Relaxed structures: Fm-3m Al(111) on Pbcn MgNb2O6(010)

10 cells of Al(111) on 1 of MgNb2O6(010), with [1-21] along [001]; the film is strained by +2.9% and +0.7% in the plane and −1.2% along its normal. The learned potential PET-MAD placed the film on the substrate, for up to three pairs of terminations. DFT then relaxed up to 6 Å on each side of the interface, with the rest of the substrate held and the rest of the film rigid, and the same atoms of each slab alone.

The interface (Al60Mg14Nb28O84), relaxed in r2SCAN+rVV10:
186
Lattice="5.0143 0 0 0 14.1566 0 0 0 46.08" pbc="T T F"
O 0.018 1.332 6.899
O 2.479 12.821 6.901
O 2.7 3.507 7.039
O 4.818 10.651 7.041
O 4.681 5.862 7.066
O 2.834 8.294 7.06
Mg 1.251 7.076 7.57
Nb 1.281 2.305 7.707
Nb 1.22 11.848 7.715
Nb 3.724 4.78 8.128
Nb 3.792 9.37 8.125
Mg 3.756 14.154 8.141
O 0.36 8.429 8.649
O 2.195 1.081 8.675
O 0.283 3.611 8.656
O 2.144 5.727 8.651
O 2.223 10.541 8.657
O 0.307 13.076 8.68
O 4.645 5.752 9.827
O 2.875 8.401 9.824
O 4.62 1.171 9.867
O 2.84 3.604 9.926
O 4.681 10.553 9.927
O 2.895 12.981 9.863
Mg 1.252 0 10.203
Nb 1.215 4.846 10.335
Nb 1.291 9.312 10.334
Nb 3.757 2.258 11.02
Nb 3.764 11.9 11.018
Mg 3.76 7.078 11.137
O 0.381 3.473 11.413
O 2.128 10.684 11.412
O 2.158 1.335 11.502
O 2.065 5.968 11.457
O 0.443 8.188 11.456
O 0.349 12.822 11.503
O 4.654 1.344 12.688
O 4.572 5.958 12.733
O 2.949 8.199 12.733
O 2.867 12.812 12.688
O 2.911 3.456 12.791
O 4.611 10.701 12.791
Mg 1.254 7.078 13.026
Nb 1.264 2.256 13.137
Nb 1.244 11.901 13.137
Nb 3.771 4.822 13.883
Nb 3.751 9.334 13.883
Mg 3.761 0 13.993
O 0.403 3.622 14.229
O 2.104 10.534 14.229
O 2.065 1.121 14.286
O 2.147 5.734 14.331
O 0.36 8.423 14.331
O 0.442 13.036 14.286
O 4.654 5.734 15.53
O 2.867 8.423 15.53
O 4.572 1.121 15.575
O 2.911 3.622 15.633
O 4.611 10.534 15.633
O 2.949 13.036 15.575
Mg 1.254 0 15.869
Nb 1.264 4.822 15.979
Nb 1.244 9.334 15.979
Nb 3.771 2.256 16.725
Nb 3.751 11.901 16.725
Mg 3.761 7.078 16.835
O 0.403 3.456 17.071
O 2.065 5.958 17.128
O 0.442 8.199 17.128
O 2.104 10.701 17.071
O 2.147 1.344 17.173
O 0.36 12.812 17.173
O 4.654 1.344 18.373
O 4.572 5.958 18.418
O 2.949 8.199 18.418
O 2.867 12.812 18.373
O 2.911 3.456 18.475
O 4.611 10.701 18.475
Mg 1.254 7.078 18.711
Nb 1.264 2.256 18.821
Nb 1.244 11.901 18.821
Nb 3.771 4.822 19.567
Nb 3.751 9.334 19.567
Mg 3.761 0 19.677
O 0.403 3.622 19.913
O 2.104 10.534 19.913
O 2.065 1.121 19.971
O 2.147 5.734 20.016
O 0.36 8.423 20.016
O 0.442 13.036 19.971
O 4.584 1.123 21.212
O 4.662 5.745 21.224
O 2.863 8.422 21.238
O 2.93 13.008 21.192
O 2.917 3.636 21.311
O 4.607 10.518 21.321
Mg 1.254 0 21.554
Nb 1.267 4.845 21.676
Nb 1.23 9.315 21.676
Nb 3.799 2.261 22.362
Nb 3.707 11.899 22.368
Mg 3.756 7.095 22.584
O 0.434 3.442 22.733
O 2.207 1.313 22.849
O 0.419 8.212 22.847
O 2.076 10.695 22.794
O 2.097 5.948 22.853
O 0.295 12.838 22.853
O 2.802 12.842 23.921
O 4.73 1.317 23.964
O 2.905 3.405 24.147
O 4.653 5.954 24.111
O 2.819 8.287 24.237
O 4.655 10.679 24.2
Nb 1.318 2.245 24.511
Mg 1.261 7.064 24.464
Nb 1.187 11.884 24.476
Mg 3.774 14.137 24.975
Nb 3.796 4.783 25.189
Nb 3.761 9.362 25.35
O 0.344 3.524 25.457
O 2.19 1.018 25.686
O 2.322 10.944 25.75
O 0.28 12.992 25.701
O 2.358 5.903 25.803
O 0.116 8.123 25.839
Al 2.365 0.542 27.528
Al 2.399 6.086 27.621
Al 4.992 7.584 27.616
Al 2.516 11.663 27.554
Al 4.926 13.17 27.571
Al 4.9 4.755 27.883
Al 4.863 1.81 27.98
Al 2.465 3.291 27.994
Al 2.534 8.859 27.963
Al 4.994 10.412 28.034
Al 1.553 13.18 29.985
Al 4.035 0.409 30.142
Al 4.043 6.13 30.102
Al 1.558 7.505 30.14
Al 4.062 11.815 30.134
Al 1.587 1.824 30.167
Al 4.109 3.298 30.212
Al 1.582 4.724 30.166
Al 4.134 8.92 30.181
Al 1.661 10.376 30.175
Al 0.74 0.453 32.428
Al 3.247 1.869 32.428
Al 0.74 3.284 32.428
Al 3.247 4.7 32.428
Al 0.74 6.116 32.428
Al 3.247 7.532 32.428
Al 0.74 8.947 32.428
Al 3.247 10.363 32.428
Al 0.74 11.778 32.428
Al 3.247 13.194 32.428
Al 2.412 0.453 34.697
Al 4.919 1.869 34.697
Al 2.412 3.284 34.697
Al 4.919 4.7 34.697
Al 2.412 6.116 34.697
Al 4.919 7.532 34.697
Al 2.412 8.947 34.697
Al 4.919 10.363 34.697
Al 2.412 11.778 34.697
Al 4.919 13.194 34.697
Al 4.073 0.449 36.961
Al 1.566 1.865 36.961
Al 4.073 3.28 36.961
Al 1.566 4.696 36.961
Al 4.073 6.112 36.961
Al 1.566 7.527 36.961
Al 4.073 8.943 36.961
Al 1.566 10.359 36.961
Al 4.073 11.774 36.961
Al 1.566 13.19 36.961
Al 0.725 0.443 39.255
Al 3.232 1.859 39.255
Al 0.725 3.274 39.255
Al 3.232 4.69 39.255
Al 0.725 6.106 39.255
Al 3.232 7.521 39.255
Al 0.725 8.937 39.255
Al 3.232 10.353 39.255
Al 0.725 11.768 39.255
Al 3.232 13.184 39.255

The strained slab of Fm-3m Al(111) alone (Al60), relaxed in r2SCAN+rVV10:
60
Lattice="5.0143 0 0 0 14.1566 0 0 0 25.6" pbc="T T F"
Al 2.429 0.446 7.074
Al 4.936 1.862 7.074
Al 2.429 3.278 7.074
Al 4.936 4.693 7.074
Al 2.429 6.109 7.074
Al 4.936 7.525 7.074
Al 2.429 8.94 7.074
Al 4.936 10.356 7.074
Al 2.429 11.772 7.074
Al 4.936 13.187 7.074
Al 4.089 0.446 9.402
Al 1.582 1.862 9.402
Al 4.089 3.278 9.402
Al 1.582 4.693 9.402
Al 4.089 6.109 9.402
Al 1.582 7.525 9.402
Al 4.089 8.94 9.402
Al 1.582 10.356 9.402
Al 4.089 11.772 9.402
Al 1.582 13.187 9.402
Al 0.74 0.446 11.666
Al 3.247 1.862 11.666
Al 0.74 3.277 11.666
Al 3.247 4.693 11.666
Al 0.74 6.109 11.666
Al 3.247 7.524 11.666
Al 0.74 8.94 11.666
Al 3.247 10.356 11.666
Al 0.74 11.771 11.666
Al 3.247 13.187 11.666
Al 2.411 0.446 13.934
Al 4.918 1.862 13.934
Al 2.411 3.277 13.934
Al 4.918 4.693 13.934
Al 2.411 6.109 13.934
Al 4.918 7.524 13.934
Al 2.411 8.94 13.934
Al 4.918 10.356 13.934
Al 2.411 11.771 13.934
Al 4.918 13.187 13.934
Al 4.073 0.442 16.199
Al 1.566 1.857 16.199
Al 4.073 3.273 16.199
Al 1.566 4.689 16.199
Al 4.073 6.104 16.199
Al 1.566 7.52 16.199
Al 4.073 8.935 16.199
Al 1.566 10.351 16.199
Al 4.073 11.767 16.199
Al 1.566 13.183 16.199
Al 0.724 0.436 18.492
Al 3.232 1.851 18.492
Al 0.724 3.267 18.492
Al 3.232 4.683 18.492
Al 0.724 6.098 18.492
Al 3.232 7.514 18.492
Al 0.724 8.93 18.492
Al 3.232 10.345 18.492
Al 0.724 11.761 18.492
Al 3.232 13.177 18.492
